Relaxed point defects in AlNC2Si2 (P3m1)

Each is one defect in a periodic cell, named by the atoms that it adds and removes. Nearby atoms may have rearranged, and its site needn't be the most stable one. Unless it was free, the lattice is the bulk crystal's, which may come from another functional.

B in place of one C atom (Al18BC35N18Si36, charge +1, atomic moments summing to 1.1 μB), relaxed in HSE06:
108
Lattice="9.2481 0 0 4.6241 8.0091 0 0 0 15.1298" pbc="T T T"
N 3.083 1.773 1.834
N 6.162 1.773 1.838
N 9.24 1.777 1.834
N 4.621 4.438 1.836
N 7.703 4.438 1.835
N 10.787 4.444 1.844
N 6.165 7.095 1.825
N 9.246 7.111 1.841
N 12.331 7.114 1.84
Al 1.539 0.871 2.395
Al 4.629 0.882 2.519
Al 7.701 0.884 2.523
Al 3.083 3.561 2.522
Al 6.166 3.554 2.526
Al 9.246 3.564 2.53
Al 4.619 6.215 2.521
Al 7.715 6.213 2.525
Al 10.792 6.227 2.532
C 4.633 0.883 4.514
C 7.703 0.894 4.516
C 3.085 3.585 4.515
C 6.169 3.562 4.523
C 9.241 3.605 4.52
C 4.619 6.211 4.512
C 7.74 6.199 4.515
C 10.805 6.241 4.525
B 1.513 0.867 4.593
Si 6.173 1.798 5.127
Si 9.179 1.88 5.15
Si 4.637 4.451 5.121
Si 7.709 4.452 5.119
Si 10.789 4.469 5.123
Si 6.198 7.002 5.116
Si 9.259 7.109 5.119
Si 12.343 7.123 5.119
Si 3.191 1.863 5.163
C 6.157 1.775 7.042
C 4.617 4.444 7.041
C 7.696 4.444 7.044
C 10.781 4.448 7.046
C 6.164 7.103 7.046
C 9.242 7.113 7.042
C 12.328 7.117 7.041
C 3.082 1.782 7.055
C 9.231 1.79 7.062
Si 1.531 0.882 7.626
Si 4.627 0.878 7.646
Si 7.696 0.884 7.645
Si 3.076 3.571 7.647
Si 6.16 3.557 7.642
Si 4.616 6.225 7.638
Si 7.71 6.221 7.642
Si 10.788 6.231 7.637
Si 9.241 3.571 7.65
C 1.549 0.898 9.55
C 4.631 0.896 9.562
C 7.715 0.898 9.564
C 3.089 3.568 9.562
C 6.173 3.567 9.562
C 9.257 3.57 9.567
C 4.633 6.236 9.559
C 7.716 6.236 9.562
C 10.798 6.238 9.56
Si 6.171 7.124 10.148
Si 3.086 1.785 10.151
Si 6.17 1.785 10.153
Si 9.255 1.785 10.152
Si 4.629 4.454 10.152
Si 7.711 4.455 10.154
Si 10.795 4.457 10.157
Si 9.255 7.122 10.153
Si 12.336 7.122 10.152
C 3.078 1.773 12.078
C 6.162 1.775 12.077
C 9.244 1.774 12.079
C 4.621 4.444 12.077
C 7.702 4.444 12.078
C 10.786 4.446 12.081
C 6.162 7.114 12.076
C 9.245 7.114 12.078
C 12.327 7.114 12.077
Si 1.54 0.886 12.656
Si 4.624 0.886 12.656
Si 7.705 0.886 12.657
Si 3.082 3.558 12.656
Si 6.164 3.556 12.658
Si 9.247 3.558 12.656
Si 4.622 6.226 12.654
Si 7.707 6.226 12.654
Si 10.79 6.228 12.659
N 4.628 0.888 14.449
N 7.708 0.888 14.45
N 3.084 3.56 14.448
N 6.168 3.558 14.448
N 9.252 3.561 14.448
N 4.624 6.226 14.446
N 7.713 6.226 14.445
N 1.544 0.888 14.453
N 10.793 6.228 14.451
Al 3.089 1.78 15.105
Al 6.166 1.778 15.12
Al 9.243 1.781 15.107
Al 4.625 4.445 15.118
Al 7.707 4.445 15.118
Al 10.79 4.448 15.124
Al 6.167 7.104 15.1
Al 9.25 7.115 15.121
Al 12.332 7.115 15.121

B in place of one C atom (Al18BC35N18Si36, atomic moments summing to 0.6 μB), relaxed in HSE06:
108
Lattice="9.2481 0 0 4.6241 8.0091 0 0 0 15.1298" pbc="T T T"
Al 4.624 4.448 -0.001
Al 7.708 4.448 -0.001
N 3.091 1.782 1.797
N 6.159 1.772 1.843
N 9.222 1.789 1.791
N 4.617 4.442 1.844
N 7.703 4.443 1.842
N 10.786 4.445 1.844
N 6.162 7.086 1.79
N 9.244 7.114 1.843
N 12.33 7.115 1.843
Al 1.53 0.879 2.441
Al 4.609 0.89 2.526
Al 7.715 0.893 2.526
Al 3.078 3.545 2.53
Al 9.247 3.549 2.534
Al 6.164 3.556 2.535
Al 4.633 6.229 2.531
Al 7.698 6.229 2.534
Al 10.79 6.228 2.539
B 1.519 0.861 4.475
C 4.623 0.885 4.523
C 7.71 0.896 4.522
C 3.083 3.572 4.527
C 6.169 3.561 4.53
C 9.242 3.596 4.527
C 4.629 6.214 4.526
C 7.732 6.201 4.527
C 10.806 6.243 4.531
Si 6.17 1.793 5.125
Si 9.234 1.851 5.143
Si 4.632 4.448 5.122
Si 7.712 4.452 5.12
Si 10.788 4.463 5.117
Si 6.202 7.064 5.135
Si 9.251 7.109 5.117
Si 12.35 7.124 5.117
Si 3.129 1.825 5.172
C 6.161 1.776 7.047
C 4.621 4.442 7.049
C 10.785 4.448 7.048
C 9.245 7.113 7.047
C 12.334 7.117 7.047
C 3.09 1.784 7.071
C 9.234 1.791 7.066
C 7.702 4.443 7.051
C 6.168 7.093 7.067
Si 1.536 0.881 7.618
Si 4.629 0.882 7.643
Si 7.706 0.89 7.639
Si 3.081 3.567 7.647
Si 6.166 3.558 7.64
Si 9.246 3.565 7.647
Si 4.626 6.223 7.641
Si 7.709 6.221 7.646
Si 10.793 6.23 7.633
C 1.548 0.893 9.554
C 4.632 0.892 9.564
C 7.712 0.893 9.564
C 3.088 3.566 9.567
C 6.171 3.563 9.563
C 9.256 3.568 9.569
C 4.628 6.232 9.566
C 7.718 6.231 9.569
C 10.797 6.234 9.56
Si 3.085 1.78 10.146
Si 9.253 1.781 10.145
Si 6.17 7.12 10.145
Si 6.169 1.781 10.151
Si 4.628 4.45 10.152
Si 7.71 4.45 10.153
Si 10.794 4.455 10.153
Si 9.255 7.119 10.152
Si 12.333 7.12 10.151
C 3.08 1.775 12.074
C 6.162 1.777 12.075
C 9.244 1.776 12.074
C 4.623 4.443 12.076
C 7.702 4.443 12.076
C 10.787 4.448 12.077
C 6.163 7.113 12.074
C 9.248 7.114 12.076
C 12.326 7.114 12.076
Si 1.541 0.887 12.648
Si 4.626 0.886 12.653
Si 7.704 0.887 12.653
Si 3.082 3.56 12.654
Si 6.165 3.557 12.661
Si 9.248 3.561 12.653
Si 4.622 6.225 12.653
Si 7.709 6.225 12.653
Si 10.79 6.227 12.662
N 1.543 0.889 14.435
N 4.632 0.887 14.44
N 7.703 0.886 14.439
N 3.085 3.566 14.44
N 9.252 3.568 14.439
N 4.62 6.225 14.439
N 7.717 6.226 14.438
N 6.168 3.559 14.451
N 10.793 6.23 14.452
Al 3.089 1.782 15.096
Al 6.166 1.777 15.128
Al 9.241 1.784 15.092
Al 10.79 4.448 15.128
Al 6.167 7.107 15.093
Al 9.248 7.117 15.127
Al 12.333 7.118 15.127
